Relaxed structures: In0.5Al0.1875Ga0.3125P/Al0.8125Ga0.1875As0.25P0.75 on GaAs(001)

Each layer is strained to the substrate's lattice, and an alloy is one quasirandom cell.

Bulk Al0.8125Ga0.1875As0.25P0.75, strained in its (001) plane (13 Al, 4 As, 3 Ga and 12 P atoms), relaxed in r2SCAN+rVV10:
32
Lattice="7.9917 0 0 0 7.9917 0 0 0 10.7308" pbc="T T T"
Al 7.94 3.998 0.645
Al 7.947 7.99 0.636
Al 4.047 4.041 0.682
Al 4.041 7.946 0.672
As 1.99 4.001 2.02
P 6.002 4.005 2.023
As 1.99 7.986 2.019
P 6.002 7.984 2.022
Ga 5.994 2.005 3.343
Al 1.999 1.997 3.422
Al 1.992 5.994 3.434
Al 6.001 5.988 3.359
P 4.018 2.005 4.708
P 7.97 2.005 4.707
P 4.018 5.987 4.712
P 7.971 5.986 4.711
Al 4.048 0.004 6.013
Al 4.007 3.992 6.047
Al 7.981 3.998 6.037
Al 7.941 7.99 6.003
P 1.991 4.003 7.36
P 6.001 4.001 7.362
As 1.992 7.985 7.36
P 6.001 7.986 7.366
Ga 1.954 2.04 8.716
Ga 6.034 2.001 8.666
Al 1.994 5.952 8.749
Al 5.998 5.99 8.696
P 4.018 5.986 10.043
P 7.97 5.987 10.048
As 4.014 2.004 10.058
P 7.969 2.005 10.054

A superlattice of the two layers (24 Al, 6 As, 10 Ga, 14 In and 42 P atoms), relaxed in r2SCAN:
96
Lattice="7.9917 0 0 0 7.9917 0 0 0 33.11" pbc="T T T"
Ga 4.03 4.011 0.649
In 7.959 4.006 0.702
In 4.027 7.976 0.694
In 7.954 7.981 0.709
P 2.12 3.994 2.029
P 5.87 4.088 2.138
P 1.999 0.007 2.168
P 5.986 7.899 2.276
In 2.046 2.045 3.625
In 5.955 2.039 3.63
In 2.04 5.953 3.617
Al 5.955 5.954 3.599
P 7.882 5.877 4.964
P 0.005 2.108 5.092
P 4.112 5.991 5.084
P 4 1.998 5.21
Ga 4.027 4.028 6.44
Ga 7.955 4.031 6.429
Ga 4.033 7.958 6.45
In 7.957 7.954 6.434
P 1.996 4.109 7.686
P 5.99 4.007 7.796
P 2.107 7.886 7.796
P 5.885 0.004 7.908
In 2.032 2.039 9.147
Al 2.035 5.959 9.14
Ga 5.952 2.044 9.155
Al 5.962 5.966 9.155
P 0.004 5.991 10.368
P 7.881 2.001 10.489
P 3.997 5.875 10.499
P 4.102 2.113 10.617
Ga 4.033 4.034 11.991
In 7.962 4.035 11.962
In 4.028 7.954 11.957
In 7.952 7.952 11.953
P 2.093 4 13.338
P 1.992 0.001 13.42
P 5.905 4.119 13.444
P 5.992 7.872 13.528
In 2.017 2.022 14.903
In 5.978 2.02 14.865
In 2.014 5.975 14.91
Al 5.975 5.976 14.911
P 7.883 5.974 16.324
P 4.015 1.999 16.436
P 7.975 2.01 16.401
P 4.104 5.99 16.359
Al 7.928 7.975 17.647
Al 4.054 4.008 17.682
Al 7.932 4.007 17.671
Al 4.058 7.976 17.679
As 1.996 4.011 19.013
P 5.995 3.996 19.037
As 1.99 7.972 19
P 6 7.987 19.041
Al 1.996 1.993 20.393
Ga 5.996 2.004 20.351
Al 1.999 5.995 20.424
Al 5.993 5.984 20.354
P 4.009 2.003 21.689
P 7.979 2.004 21.689
P 4.016 5.985 21.701
P 7.972 5.984 21.684
Al 4.045 0.004 22.985
Al 4.004 3.989 23.02
Al 7.984 3.999 23.004
Al 7.944 7.986 22.968
P 1.988 4.003 24.323
P 6.004 4.001 24.32
As 1.989 7.982 24.32
P 6.004 7.984 24.32
Ga 6.038 1.997 25.613
Al 6.001 5.991 25.645
Ga 1.951 2.038 25.663
Al 1.991 5.952 25.7
As 4.015 2.003 26.987
P 7.97 1.998 26.998
P 4.018 5.987 26.976
P 7.971 5.993 26.996
Al 7.951 0 28.32
Al 4.048 4.038 28.33
Al 7.939 3.995 28.299
Al 4.038 7.948 28.323
As 2.01 0.001 29.69
As 1.991 3.993 29.655
P 6.001 4.002 29.662
P 5.985 7.985 29.675
Ga 5.979 2.01 30.982
Al 5.99 5.982 30.991
Al 2.015 2.015 31.08
Al 2.004 5.976 31.064
P 7.961 1.995 32.293
P 4.017 5.907 32.334
P 7.972 5.996 32.277
P 4.032 2.082 32.368
